Relaxed structures: CdGaSbSe

Biaxial strain was applied to CdGaSbSe in the (0001) plane. Positive strain is tensile. Indices refer to the conventional cell of the ordered crystal (R3m). The atoms and the rest of the lattice relaxed, so that the only stress is the imposed one.

CdGaSbSe (R3m), relaxed in MS-PBEl (VASP):
{"group": "R3m", "cell": {"a": 4.356, "c": 21.429}, "sites": [["Cd", "3a", 0, 0, 0.0002], ["Ga", "3a", 0, 0, 0.5043], ["Sb", "3a", 0, 0, 0.1303], ["Se", "3a", 0, 0, 0.6199]]}

CdGaSbSe (R3m), -1% biaxial strain in the (0001) plane, relaxed in HSE06 (VASP):
{"group": "R3m", "cell": {"a": 4.291, "c": 21.472}, "sites": [["Cd", "3a", 0, 0, 0.9997], ["Ga", "3a", 0, 0, 0.4954], ["Sb", "3a", 0, 0, 0.8696], ["Se", "3a", 0, 0, 0.3806]]}

CdGaSbSe (R3m), -1% biaxial strain in the (0001) plane, relaxed in PBEsol (Quantum ESPRESSO):
{"group": "R3m", "cell": {"a": 4.258, "c": 21.291}, "sites": [["Cd", "3a", 0, 0, 0.9998], ["Ga", "3a", 0, 0, 0.4955], ["Sb", "3a", 0, 0, 0.87], ["Se", "3a", 0, 0, 0.3801]]}

CdGaSbSe (R3m), -1% biaxial strain in the (0001) plane, relaxed in r2SCAN (VASP):
{"group": "R3m", "cell": {"a": 4.286, "c": 21.47}, "sites": [["Cd", "3a", 0, 0, 0.9994], ["Ga", "3a", 0, 0, 0.4955], ["Sb", "3a", 0, 0, 0.8696], ["Se", "3a", 0, 0, 0.3808]]}

CdGaSbSe (R3m), -1% biaxial strain in the (0001) plane, relaxed in MS-PBEl (VASP):
{"group": "R3m", "cell": {"a": 4.313, "c": 21.54}, "sites": [["Cd", "3a", 0, 0, 0.9992], ["Ga", "3a", 0, 0, 0.4955], ["Sb", "3a", 0, 0, 0.87], ["Se", "3a", 0, 0, 0.3806]]}

CdGaSbSe (R3m), -2% biaxial strain in the (0001) plane, relaxed in HSE06 (VASP):
{"group": "R3m", "cell": {"a": 4.248, "c": 21.601}, "sites": [["Cd", "3a", 0, 0, 0.9991], ["Ga", "3a", 0, 0, 0.4951], ["Sb", "3a", 0, 0, 0.87], ["Se", "3a", 0, 0, 0.3812]]}

CdGaSbSe (R3m), -2% biaxial strain in the (0001) plane, relaxed in PBEsol (Quantum ESPRESSO):
{"group": "R3m", "cell": {"a": 4.215, "c": 21.428}, "sites": [["Cd", "3a", 0, 0, 0.9992], ["Ga", "3a", 0, 0, 0.4951], ["Sb", "3a", 0, 0, 0.8704], ["Se", "3a", 0, 0, 0.3806]]}

CdGaSbSe (R3m), -2% biaxial strain in the (0001) plane, relaxed in r2SCAN (VASP):
{"group": "R3m", "cell": {"a": 4.243, "c": 21.598}, "sites": [["Cd", "3a", 0, 0, 0.0012], ["Ga", "3a", 0, 0, 0.5048], ["Sb", "3a", 0, 0, 0.13], ["Se", "3a", 0, 0, 0.6187]]}

CdGaSbSe (R3m), -2% biaxial strain in the (0001) plane, relaxed in MS-PBEl (VASP):
{"group": "R3m", "cell": {"a": 4.27, "c": 21.652}, "sites": [["Cd", "3a", 0, 0, 0.0014], ["Ga", "3a", 0, 0, 0.5047], ["Sb", "3a", 0, 0, 0.1297], ["Se", "3a", 0, 0, 0.6189]]}

CdGaSbSe (R3m), -3% biaxial strain in the (0001) plane, relaxed in HSE06 (VASP):
{"group": "R3m", "cell": {"a": 4.205, "c": 21.732}, "sites": [["Cd", "3a", 0, 0, 0.9985], ["Ga", "3a", 0, 0, 0.4948], ["Sb", "3a", 0, 0, 0.8704], ["Se", "3a", 0, 0, 0.3817]]}

CdGaSbSe (R3m), -3% biaxial strain in the (0001) plane, relaxed in PBEsol (Quantum ESPRESSO):
{"group": "R3m", "cell": {"a": 4.172, "c": 21.579}, "sites": [["Cd", "3a", 0, 0, 0.9985], ["Ga", "3a", 0, 0, 0.4947], ["Sb", "3a", 0, 0, 0.8709], ["Se", "3a", 0, 0, 0.3812]]}

CdGaSbSe (R3m), -3% biaxial strain in the (0001) plane, relaxed in r2SCAN (VASP):
{"group": "R3m", "cell": {"a": 4.2, "c": 21.732}, "sites": [["Cd", "3a", 0, 0, 0.9983], ["Ga", "3a", 0, 0, 0.4948], ["Sb", "3a", 0, 0, 0.8704], ["Se", "3a", 0, 0, 0.3819]]}

CdGaSbSe (R3m), -3% biaxial strain in the (0001) plane, relaxed in MS-PBEl (VASP):
{"group": "R3m", "cell": {"a": 4.226, "c": 21.759}, "sites": [["Cd", "3a", 0, 0, 0.002], ["Ga", "3a", 0, 0, 0.505], ["Sb", "3a", 0, 0, 0.1293], ["Se", "3a", 0, 0, 0.6184]]}

CdGaSbSe (R3m), -3% biaxial strain in the (0001) plane, other dimensions held, relaxed in HSE06 (VASP):
{"group": "R3m", "cell": {"a": 4.205, "c": 21.349}, "sites": [["Cd", "3a", 0, 0, 0.999], ["Ga", "3a", 0, 0, 0.4951], ["Sb", "3a", 0, 0, 0.8701], ["Se", "3a", 0, 0, 0.381]]}

CdGaSbSe (R3m), -3% biaxial strain in the (0001) plane, other dimensions held, relaxed in PBEsol (Quantum ESPRESSO):
{"group": "R3m", "cell": {"a": 4.172, "c": 21.157}, "sites": [["Cd", "3a", 0, 0, 0.9991], ["Ga", "3a", 0, 0, 0.4952], ["Sb", "3a", 0, 0, 0.8705], ["Se", "3a", 0, 0, 0.3805]]}

CdGaSbSe (R3m), -3% biaxial strain in the (0001) plane, other dimensions held, relaxed in r2SCAN (VASP):
{"group": "R3m", "cell": {"a": 4.2, "c": 21.344}, "sites": [["Cd", "3a", 0, 0, 0.9988], ["Ga", "3a", 0, 0, 0.4952], ["Sb", "3a", 0, 0, 0.8701], ["Se", "3a", 0, 0, 0.3812]]}

CdGaSbSe (R3m), -3% biaxial strain in the (0001) plane, other dimensions held, relaxed in MS-PBEl (VASP):
{"group": "R3m", "cell": {"a": 4.226, "c": 21.426}, "sites": [["Cd", "3a", 0, 0, 0.0013], ["Ga", "3a", 0, 0, 0.5049], ["Sb", "3a", 0, 0, 0.1295], ["Se", "3a", 0, 0, 0.619]]}
